Relaxed structures: amorphous Al0.6Pr0.4O1.5 on GaN

The learned potential PET-MAD made the insulator by melting and quenching. DFT then relaxed each cell, the stacks only partly.

A periodic stack with two interfaces, and hydrogen caps where the channel is cut (Al28Ga120H18N120O78Pr18), relaxed in r2SCAN:
382
Lattice="9.5674 5.5237 0 -9.5674 5.5237 0 0 0 47.2387" pbc="T T T"
Ga 0 0.022 0.024
Ga -1.615 2.765 0.022
Ga 3.21 5.483 0.024
Ga 4.765 2.771 0.141
Ga 4.737 8.269 0.393
N -7.952 4.625 0.616
N -4.796 4.612 0.623
N -1.599 4.62 0.642
N 1.589 4.612 0.648
N 6.354 7.325 0.595
N 0.025 7.381 0.568
N -1.601 10.116 0.642
N -0.042 1.844 0.676
N 3.149 1.829 0.667
N 4.818 4.615 0.688
N -3.181 7.348 0.668
N 3.136 7.358 0.652
Ga 0.005 7.368 2.541
Ga 0.001 1.839 2.595
Ga 3.173 1.839 2.596
Ga -7.969 4.604 2.563
Ga -4.787 4.635 2.617
Ga -1.59 4.612 2.582
Ga 1.588 4.601 2.578
Ga 4.793 4.609 2.607
Ga 6.399 7.342 2.612
Ga -3.179 7.366 2.598
Ga 3.151 7.351 2.619
Ga -1.596 10.122 2.574
N 0 0 3.237
N -4.784 2.762 3.237
N -1.595 2.762 3.237
N 1.595 2.762 3.237
N 4.784 2.762 3.237
N -6.378 5.524 3.237
N -3.189 5.524 3.237
N 0 5.524 3.237
N 3.189 5.524 3.237
N 6.378 5.524 3.237
N -1.595 8.286 3.237
N 1.595 8.286 3.237
Ga 0 0 5.194
Ga -4.784 2.762 5.194
Ga -1.595 2.762 5.194
Ga 1.595 2.762 5.194
Ga 4.784 2.762 5.194
Ga -6.378 5.524 5.194
Ga -3.189 5.524 5.194
Ga 0 5.524 5.194
Ga 3.189 5.524 5.194
Ga 6.378 5.524 5.194
Ga -1.595 8.286 5.194
Ga 1.595 8.286 5.194
N -3.189 1.841 5.835
N 0 1.841 5.835
N 3.189 1.841 5.835
N -7.973 4.603 5.835
N -4.784 4.603 5.835
N -1.595 4.603 5.835
N 1.595 4.603 5.835
N 4.784 4.603 5.835
N 7.973 4.603 5.835
N -3.189 7.365 5.835
N 0 7.365 5.835
N 3.189 7.365 5.835
Ga -3.189 1.841 7.791
Ga 0 1.841 7.791
Ga 3.189 1.841 7.791
Ga -7.973 4.603 7.791
Ga -4.784 4.603 7.791
Ga -1.595 4.603 7.791
Ga 1.595 4.603 7.791
Ga 4.784 4.603 7.791
Ga 7.973 4.603 7.791
Ga -3.189 7.365 7.791
Ga 0 7.365 7.791
Ga 3.189 7.365 7.791
N 0 0 8.432
N -4.784 2.762 8.432
N -1.595 2.762 8.432
N 1.595 2.762 8.432
N 4.784 2.762 8.432
N -6.378 5.524 8.432
N -3.189 5.524 8.432
N 0 5.524 8.432
N 3.189 5.524 8.432
N 6.378 5.524 8.432
N -1.595 8.286 8.432
N 1.595 8.286 8.432
Ga 0 0 10.389
Ga -4.784 2.762 10.389
Ga -1.595 2.762 10.389
Ga 1.595 2.762 10.389
Ga 4.784 2.762 10.389
Ga -6.378 5.524 10.389
Ga -3.189 5.524 10.389
Ga 0 5.524 10.389
Ga 3.189 5.524 10.389
Ga 6.378 5.524 10.389
Ga -1.595 8.286 10.389
Ga 1.595 8.286 10.389
N -3.189 1.841 11.029
N 0 1.841 11.029
N 3.189 1.841 11.029
N -7.973 4.603 11.029
N -4.784 4.603 11.029
N -1.595 4.603 11.029
N 1.595 4.603 11.029
N 4.784 4.603 11.029
N 7.973 4.603 11.029
N -3.189 7.365 11.029
N 0 7.365 11.029
N 3.189 7.365 11.029
H -3.189 1.841 12.049
H 0 1.841 12.049
H 3.189 1.841 12.049
H -7.973 4.603 12.049
H -1.595 4.603 12.049
H 4.784 4.603 12.049
H -3.189 7.365 12.049
H 0 7.365 12.049
H 3.189 7.365 12.049
H -3.189 1.841 16.009
H 0 1.841 16.009
H 3.189 1.841 16.009
H -7.973 4.603 16.009
H -1.595 4.603 16.009
H 4.784 4.603 16.009
H -3.189 7.365 16.009
H 0 7.365 16.009
H 3.189 7.365 16.009
N -3.189 1.841 17.029
N 0 1.841 17.029
N 3.189 1.841 17.029
N -7.973 4.603 17.029
N -4.784 4.603 17.029
N -1.595 4.603 17.029
N 1.595 4.603 17.029
N 4.784 4.603 17.029
N 7.973 4.603 17.029
N -3.189 7.365 17.029
N 0 7.365 17.029
N 3.189 7.365 17.029
Ga 0 0 17.669
Ga -4.784 2.762 17.669
Ga -1.595 2.762 17.669
Ga 1.595 2.762 17.669
Ga 4.784 2.762 17.669
Ga -6.378 5.524 17.669
Ga -3.189 5.524 17.669
Ga 0 5.524 17.669
Ga 3.189 5.524 17.669
Ga 6.378 5.524 17.669
Ga -1.595 8.286 17.669
Ga 1.595 8.286 17.669
N 0 0 19.626
N -4.784 2.762 19.626
N -1.595 2.762 19.626
N 1.595 2.762 19.626
N 4.784 2.762 19.626
N -6.378 5.524 19.626
N -3.189 5.524 19.626
N 0 5.524 19.626
N 3.189 5.524 19.626
N 6.378 5.524 19.626
N -1.595 8.286 19.626
N 1.595 8.286 19.626
Ga -3.189 1.841 20.266
Ga 0 1.841 20.266
Ga 3.189 1.841 20.266
Ga -7.973 4.603 20.266
Ga -4.784 4.603 20.266
Ga -1.595 4.603 20.266
Ga 1.595 4.603 20.266
Ga 4.784 4.603 20.266
Ga 7.973 4.603 20.266
Ga -3.189 7.365 20.266
Ga 0 7.365 20.266
Ga 3.189 7.365 20.266
N -3.189 1.841 22.223
N 0 1.841 22.223
N 3.189 1.841 22.223
N -7.973 4.603 22.223
N -4.784 4.603 22.223
N -1.595 4.603 22.223
N 1.595 4.603 22.223
N 4.784 4.603 22.223
N 7.973 4.603 22.223
N -3.189 7.365 22.223
N 0 7.365 22.223
N 3.189 7.365 22.223
Ga 0 0 22.863
Ga -4.784 2.762 22.863
Ga -1.595 2.762 22.863
Ga 1.595 2.762 22.863
Ga 4.784 2.762 22.863
Ga -6.378 5.524 22.863
Ga -3.189 5.524 22.863
Ga 0 5.524 22.863
Ga 3.189 5.524 22.863
Ga 6.378 5.524 22.863
Ga -1.595 8.286 22.863
Ga 1.595 8.286 22.863
N 0 0 24.82
N -4.784 2.762 24.82
N -1.595 2.762 24.82
N 1.595 2.762 24.82
N 4.784 2.762 24.82
N -6.378 5.524 24.82
N -3.189 5.524 24.82
N 0 5.524 24.82
N 3.189 5.524 24.82
N 6.378 5.524 24.82
N -1.595 8.286 24.82
N 1.595 8.286 24.82
Ga -3.189 1.842 25.44
Ga -1.592 4.606 25.45
Ga 1.591 4.603 25.438
Ga 3.192 7.375 25.44
Ga 0.004 1.833 25.488
Ga -7.973 4.612 25.465
Ga -4.792 4.606 25.496
Ga 4.782 4.6 25.462
Ga -6.381 7.361 25.457
Ga -3.181 7.368 25.462
Ga -0.001 7.377 25.513
Ga -1.582 10.115 25.475
N -3.17 1.837 27.37
N 3.177 1.843 27.378
N -7.973 4.633 27.376
N -1.578 4.615 27.4
N 1.586 4.623 27.365
N 4.767 4.599 27.434
N -3.172 7.356 27.394
N 3.218 7.395 27.37
N -1.569 10.08 27.408
N 0.008 1.836 27.473
N -4.788 4.604 27.496
N 0.017 7.393 27.539
Ga -4.745 2.74 28.037
Ga -1.591 2.767 27.992
Ga 1.618 2.778 28.034
Ga -3.176 5.526 28.025
Ga 0.016 5.526 28.043
Ga 6.408 5.486 27.989
Ga 3.172 5.557 27.955
Ga -4.797 8.257 28.009
Ga -6.417 5.554 28.13
Ga 1.653 8.357 28.05
Ga 0.001 11.017 28.124
Ga -1.63 8.285 28.181
O 1.812 3.157 29.827
O 6.657 5.6 29.765
O 2.771 5.895 29.774
O -4.741 7.921 29.796
O 2.208 8.66 29.813
O -1.906 2.945 29.858
O -0.004 5.193 29.935
O -2.891 5.588 29.907
O -6.712 5.722 29.911
O 4.932 7.82 29.918
O 0.092 10.75 29.922
O -1.994 8.178 30.033
Al 1.637 4.748 30.539
Al 6.554 7.184 30.467
Al 3.282 7.466 30.514
Al -1.575 4.562 30.598
Al -3.361 7.18 30.59
Al -7.981 4.677 30.782
Pr 3.127 2.079 31.417
Pr -1.481 9.899 31.58
O 0.633 9.098 31.871
O 7.091 6.634 32.02
O 2.366 4.513 32.132
O -7.605 5.791 32.234
O -4.114 7.147 32.189
O 3.209 7.267 32.211
O -1.47 4.618 32.279
Al 3.28 5.737 33.038
Al 6.307 6.546 33.529
O 4.917 5.364 33.596
O -1.542 8.543 33.614
O -5.143 4.851 33.654
Al -6.851 5.37 33.721
Al -4.435 6.45 33.775
Pr 0.685 7.857 33.767
O -3.498 2.609 34.129
O -6.152 7.069 34.264
Pr -1.929 4.388 34.391
O 2.61 6.321 34.559
O 1.983 9.592 34.573
O 7.089 5.535 34.727
O -3.029 6.503 34.805
O 0.187 5.532 35.077
Pr 4.017 8.459 35.107
Al -2.141 8.028 35.171
Al 5.273 4.814 35.378
Al 1.915 5.009 35.583
O 3.63 4.061 35.684
Al 2.946 2.365 35.83
O 1.35 3.208 35.781
O -1.589 2.514 36.139
Al 7.24 6.435 36.207
O -0.653 7.797 36.16
O -3.347 8.95 36.152
O 5.383 6.351 36.431
O -4.577 4.386 36.703
Al -0.058 3.095 36.823
Al -0.049 6.213 36.868
O -6.541 6.624 37.063
O 1.733 5.907 37.155
O -0.811 4.649 37.255
O 8.242 5.572 37.337
O 2.642 8.979 37.295
Al -6.017 4.989 37.553
Al -3.437 8.692 37.959
Pr -2.853 4.186 38.137
Pr 0.324 9.156 38.09
O 0.398 2.146 38.187
Pr 3.724 6.649 38.222
O -3.455 6.951 38.437
O 5 4.346 38.589
O -0.388 6.888 38.617
Al -0.937 1.1 38.663
O -1.947 8.91 38.952
O -2.189 2.176 39.23
O -5.952 5.025 39.382
Al -1.996 7.1 39.479
O 9.446 5.545 39.816
Pr 1.937 1.545 39.86
O 1.743 8.276 39.946
O -2.138 5.299 40.033
O 3.048 5.423 39.998
Al 4.271 4.198 40.188
O 4.514 7.892 40.275
Pr 0.896 5.987 40.392
O 3.928 2.542 40.533
Al 3.196 9.117 40.49
O 0.843 3.524 40.742
Pr 7.686 4.478 41.099
Pr -4.392 6.164 41.21
O -2.29 7.632 41.217
Pr -1.542 3.372 41.267
O 5.359 5.033 41.385
Al 5.068 6.821 41.609
O -6.242 4.437 42.04
O -2.91 1.791 42.243
O 1.719 1.451 42.29
Al 1.412 3.182 42.428
O 0.257 6.541 42.483
O -2.948 4.71 42.687
O 2.578 4.357 42.943
O 4.182 6.996 43.118
O -0.899 9.846 43.129
O -0.172 3.462 43.165
O -4.305 7.259 43.262
Pr -1.756 6.712 43.547
Pr -7.925 5.139 43.696
Pr 4.649 4.28 43.892
Pr -3.704 3.089 44.032
Pr 2.011 6.531 44
Al -4.764 6.632 44.824
Al -1.426 10.046 44.788
Al -0.168 3.617 44.869
O 6.589 5.298 45.27
O -0.059 5.377 45.318
O -6.193 5.67 45.286
O 1.866 8.482 45.277
O -1.748 2.981 45.431
O -3.409 5.604 45.372
O -1.616 8.361 45.36
O 1.223 2.773 45.457
O 3.461 5.488 45.49
O -0.052 10.905 45.451
O -4.888 8.193 45.585
Ga 6.381 5.459 47.13
Ga 1.596 8.35 47.077
Ga 1.572 2.761 47.215
Ga -3.17 5.53 47.209
Ga 0.008 5.533 47.187
Ga -6.399 5.551 47.162
Ga -1.607 8.268 47.207

A periodic stack with two interfaces, and hydrogen caps where the channel is cut (Al28Ga120H18N120O78Pr18), relaxed in r2SCAN:
382
Lattice="9.5674 5.5237 0 -9.5674 5.5237 0 0 0 47.2821" pbc="T T T"
Ga -6.34 5.534 0.043
Ga -3.129 5.555 0.049
Ga 1.592 8.302 0.037
Ga -0.028 5.528 0.052
Ga 3.243 5.552 0.076
Ga -1.594 8.314 0.139
N -3.192 1.87 0.614
N 0.026 1.882 0.566
N 3.203 1.877 0.586
N -4.737 4.626 0.639
N 1.62 4.628 0.629
N 3.191 7.393 0.635
N -7.97 4.63 0.653
N -1.57 4.588 0.708
N 4.833 4.639 0.656
N 7.996 4.669 0.665
N -3.186 7.39 0.698
N 0.023 7.363 0.671
Ga -3.193 1.846 2.564
Ga 0.003 1.849 2.553
Ga 3.19 1.85 2.564
Ga -7.978 4.609 2.594
Ga -4.774 4.601 2.58
Ga -1.593 4.597 2.618
Ga 1.597 4.603 2.584
Ga 4.798 4.608 2.593
Ga 7.972 4.623 2.597
Ga -3.195 7.366 2.618
Ga 0.008 7.361 2.613
Ga 3.192 7.373 2.587
N 0 0 3.237
N -4.784 2.762 3.237
N -1.595 2.762 3.237
N 1.595 2.762 3.237
N 4.784 2.762 3.237
N -6.378 5.524 3.237
N -3.189 5.524 3.237
N 0 5.524 3.237
N 3.189 5.524 3.237
N 6.378 5.524 3.237
N -1.595 8.286 3.237
N 1.595 8.286 3.237
Ga 0 0 5.194
Ga -4.784 2.762 5.194
Ga -1.595 2.762 5.194
Ga 1.595 2.762 5.194
Ga 4.784 2.762 5.194
Ga -6.378 5.524 5.194
Ga -3.189 5.524 5.194
Ga 0 5.524 5.194
Ga 3.189 5.524 5.194
Ga 6.378 5.524 5.194
Ga -1.595 8.286 5.194
Ga 1.595 8.286 5.194
N -3.189 1.841 5.835
N 0 1.841 5.835
N 3.189 1.841 5.835
N -7.973 4.603 5.835
N -4.784 4.603 5.835
N -1.595 4.603 5.835
N 1.595 4.603 5.835
N 4.784 4.603 5.835
N 7.973 4.603 5.835
N -3.189 7.365 5.835
N 0 7.365 5.835
N 3.189 7.365 5.835
Ga -3.189 1.841 7.792
Ga 0 1.841 7.792
Ga 3.189 1.841 7.792
Ga -7.973 4.603 7.792
Ga -4.784 4.603 7.792
Ga -1.595 4.603 7.792
Ga 1.595 4.603 7.792
Ga 4.784 4.603 7.792
Ga 7.973 4.603 7.792
Ga -3.189 7.365 7.792
Ga 0 7.365 7.792
Ga 3.189 7.365 7.792
N 0 0 8.432
N -4.784 2.762 8.432
N -1.595 2.762 8.432
N 1.595 2.762 8.432
N 4.784 2.762 8.432
N -6.378 5.524 8.432
N -3.189 5.524 8.432
N 0 5.524 8.432
N 3.189 5.524 8.432
N 6.378 5.524 8.432
N -1.595 8.286 8.432
N 1.595 8.286 8.432
Ga 0 0 10.389
Ga -4.784 2.762 10.389
Ga -1.595 2.762 10.389
Ga 1.595 2.762 10.389
Ga 4.784 2.762 10.389
Ga -6.378 5.524 10.389
Ga -3.189 5.524 10.389
Ga 0 5.524 10.389
Ga 3.189 5.524 10.389
Ga 6.378 5.524 10.389
Ga -1.595 8.286 10.389
Ga 1.595 8.286 10.389
N -3.189 1.841 11.029
N 0 1.841 11.029
N 3.189 1.841 11.029
N -7.973 4.603 11.029
N -4.784 4.603 11.029
N -1.595 4.603 11.029
N 1.595 4.603 11.029
N 4.784 4.603 11.029
N 7.973 4.603 11.029
N -3.189 7.365 11.029
N 0 7.365 11.029
N 3.189 7.365 11.029
H -3.189 1.841 12.049
H 0 1.841 12.049
H 3.189 1.841 12.049
H -7.973 4.603 12.049
H -1.595 4.603 12.049
H 4.784 4.603 12.049
H -3.189 7.365 12.049
H 0 7.365 12.049
H 3.189 7.365 12.049
H -3.189 1.841 16.009
H 0 1.841 16.009
H 3.189 1.841 16.009
H -7.973 4.603 16.009
H -1.595 4.603 16.009
H 4.784 4.603 16.009
H -3.189 7.365 16.009
H 0 7.365 16.009
H 3.189 7.365 16.009
N -3.189 1.841 17.029
N 0 1.841 17.029
N 3.189 1.841 17.029
N -7.973 4.603 17.029
N -4.784 4.603 17.029
N -1.595 4.603 17.029
N 1.595 4.603 17.029
N 4.784 4.603 17.029
N 7.973 4.603 17.029
N -3.189 7.365 17.029
N 0 7.365 17.029
N 3.189 7.365 17.029
Ga 0 0 17.669
Ga -4.784 2.762 17.669
Ga -1.595 2.762 17.669
Ga 1.595 2.762 17.669
Ga 4.784 2.762 17.669
Ga -6.378 5.524 17.669
Ga -3.189 5.524 17.669
Ga 0 5.524 17.669
Ga 3.189 5.524 17.669
Ga 6.378 5.524 17.669
Ga -1.595 8.286 17.669
Ga 1.595 8.286 17.669
N 0 0 19.626
N -4.784 2.762 19.626
N -1.595 2.762 19.626
N 1.595 2.762 19.626
N 4.784 2.762 19.626
N -6.378 5.524 19.626
N -3.189 5.524 19.626
N 0 5.524 19.626
N 3.189 5.524 19.626
N 6.378 5.524 19.626
N -1.595 8.286 19.626
N 1.595 8.286 19.626
Ga -3.189 1.841 20.266
Ga 0 1.841 20.266
Ga 3.189 1.841 20.266
Ga -7.973 4.603 20.266
Ga -4.784 4.603 20.266
Ga -1.595 4.603 20.266
Ga 1.595 4.603 20.266
Ga 4.784 4.603 20.266
Ga 7.973 4.603 20.266
Ga -3.189 7.365 20.266
Ga 0 7.365 20.266
Ga 3.189 7.365 20.266
N -3.189 1.841 22.223
N 0 1.841 22.223
N 3.189 1.841 22.223
N -7.973 4.603 22.223
N -4.784 4.603 22.223
N -1.595 4.603 22.223
N 1.595 4.603 22.223
N 4.784 4.603 22.223
N 7.973 4.603 22.223
N -3.189 7.365 22.223
N 0 7.365 22.223
N 3.189 7.365 22.223
Ga 0 0 22.863
Ga -4.784 2.762 22.863
Ga -1.595 2.762 22.863
Ga 1.595 2.762 22.863
Ga 4.784 2.762 22.863
Ga -6.378 5.524 22.863
Ga -3.189 5.524 22.863
Ga 0 5.524 22.863
Ga 3.189 5.524 22.863
Ga 6.378 5.524 22.863
Ga -1.595 8.286 22.863
Ga 1.595 8.286 22.863
N 0 0 24.82
N -4.784 2.762 24.82
N -1.595 2.762 24.82
N 1.595 2.762 24.82
N 4.784 2.762 24.82
N -6.378 5.524 24.82
N -3.189 5.524 24.82
N 0 5.524 24.82
N 3.189 5.524 24.82
N 6.378 5.524 24.82
N -1.595 8.286 24.82
N 1.595 8.286 24.82
Ga -4.791 4.609 25.446
Ga -1.602 4.598 25.434
Ga -0.007 7.363 25.435
Ga 3.184 7.357 25.411
Ga 0.009 1.837 25.487
Ga 3.177 1.845 25.494
Ga 1.587 4.595 25.454
Ga 4.8 4.596 25.483
Ga 7.978 4.613 25.482
Ga -3.2 7.371 25.499
Ga 6.383 7.351 25.466
Ga 1.591 10.125 25.466
N 3.175 7.319 27.339
N -0.002 1.814 27.433
N 3.128 1.825 27.447
N -4.816 4.598 27.402
N -1.643 4.578 27.359
N 1.555 4.598 27.395
N 4.807 4.572 27.434
N -0.038 7.344 27.369
N 6.361 7.327 27.423
N -1.576 10.136 27.423
N 1.597 10.067 27.419
N -3.226 7.364 27.516
Ga 3.184 5.477 27.934
Ga 4.759 8.245 27.913
Ga -1.605 2.724 28.017
Ga -6.423 5.516 28.045
Ga -3.213 5.494 28.016
Ga -0.054 5.492 27.968
Ga 1.581 8.215 27.96
Ga -1.593 8.306 28.025
Ga 0.027 11.025 28.126
Ga 4.704 2.748 28.172
Ga 1.532 2.768 28.175
Ga 6.397 5.502 28.167
O -1.547 2.959 29.812
O 3.255 5.511 29.817
O -0.548 5.705 29.776
O 1.575 7.699 29.788
O 4.398 8.281 29.759
O -3.348 5.121 29.911
O -6.309 5.297 29.944
O -9.181 5.543 29.911
O -1.263 8.432 29.88
O 4.301 2.805 29.953
O 1.523 3.174 29.952
O 6.706 5.462 29.962
Al -4.872 4.363 30.462
Al -1.707 4.56 30.532
Al 3.162 7.15 30.464
Al -0.035 7.257 30.509
Al 3.008 3.874 30.556
Al -2.101 9.689 30.878
Al -7.827 5.221 30.981
Pr -0.71 1.801 31.739
O -3.344 9.026 31.898
O 1.594 1.023 32.1
O 3.692 7.138 32.107
O 1.949 9.388 32.108
O -1.602 4.105 32.175
O -4.947 4.339 32.189
O 8.367 4.981 32.169
O 0.024 7.139 32.17
O 3.298 4.032 32.289
Pr -4.921 7.447 32.351
Pr 5.563 5.544 32.852
Al 3.391 8.719 32.863
Pr -0.108 8.886 33.492
O -2.478 1.707 33.575
O -3.362 6.451 33.648
Al 1.574 1.13 33.843
Pr -3.176 4.189 33.856
O 0.458 2.523 34.028
Pr 2.059 4.344 34.272
O -6.407 7.185 34.264
O 3.718 8.54 34.554
O 5.709 3.472 34.676
O -8.681 5.309 34.755
O 4.288 5.765 34.811
Al -2.985 7.466 35.039
O 1.611 6.479 35.117
O -1.269 7.745 35.097
Al 3.25 7.1 35.501
Pr -1.237 1.913 35.583
Al 4.825 4.414 35.831
O -2.297 3.824 35.98
O 3.244 3.761 36.274
O -3.669 6.556 36.392
Pr -5.937 6.655 36.521
Al 0.476 10.645 36.49
O 8.28 5.306 36.581
Pr -0.053 7.182 36.909
O 0.94 1.25 36.98
O 3.377 6.918 37.247
O 1.086 9.185 37.158
O 5.545 4.715 37.38
Al 7.253 4.496 37.749
O -5.496 4.716 37.69
O -1.859 8.35 37.813
Pr -3.186 4.729 37.999
O 0.929 3.865 38.389
Al 1.139 2.125 38.493
Pr 3.301 4.794 38.472
O 2.913 2.122 38.595
O -1.132 5.915 38.678
Pr 2.829 8.647 38.78
O -2.343 2.183 38.901
Al 0.297 5.192 39.373
O 1.629 6.358 39.398
O 7.551 4.852 39.456
O 0.306 1.123 39.742
O -4.133 6.385 39.751
Al -1.494 0.927 39.864
Al -5.659 7.202 39.95
Pr -2.347 7.882 39.958
Al -3.192 2.616 40.408
O -4.913 2.918 40.362
O 4.441 3.325 40.441
O 1.217 9.422 40.53
O -2.667 4.248 40.758
O -6.659 6.103 40.91
O 0.096 4.526 40.951
Al -8.366 5.605 40.981
O -2.272 1.455 41.414
O -1.218 6.746 41.676
Pr -4.755 4.872 41.869
Al -1.473 4.94 41.859
Pr 1.03 7.769 42.147
Al 4.181 3.294 42.194
O 2.423 3.16 42.387
Al 0.988 4.117 42.376
O 0.519 0.655 42.517
O -4.894 7.179 42.774
O -6.634 4.001 43.112
O 5.083 4.42 43.126
O -0.578 3.755 43.194
O -2.631 5.133 43.242
O 1.543 5.538 43.25
O -0.536 8.923 43.255
Pr -1.514 1.209 43.719
Pr -7.213 6.744 43.825
Pr -2.763 7.465 44
Al -1.548 4.526 44.674
Al 4.908 4.678 44.828
Al 3.127 9.23 44.82
Al 1.676 4.813 44.868
Al -0.069 9.292 44.874
O 1.714 3.036 45.3
O -0.023 11.015 45.349
O -1.729 2.903 45.404
O 6.315 5.612 45.365
O 4.465 8.345 45.417
O 1.514 8.568 45.406
O 5.066 3.005 45.461
O 0.048 5.252 45.483
O 3.296 5.303 45.471
O -6.382 5.362 45.498
O -2.604 5.713 45.601
O -1.379 8.447 45.64
Ga -4.767 2.788 47.188
Ga 1.62 2.809 47.187
Ga 6.424 5.569 47.226
Ga 0.017 0.04 47.251
Ga -1.61 2.79 47.251
Ga 4.831 2.793 47.275
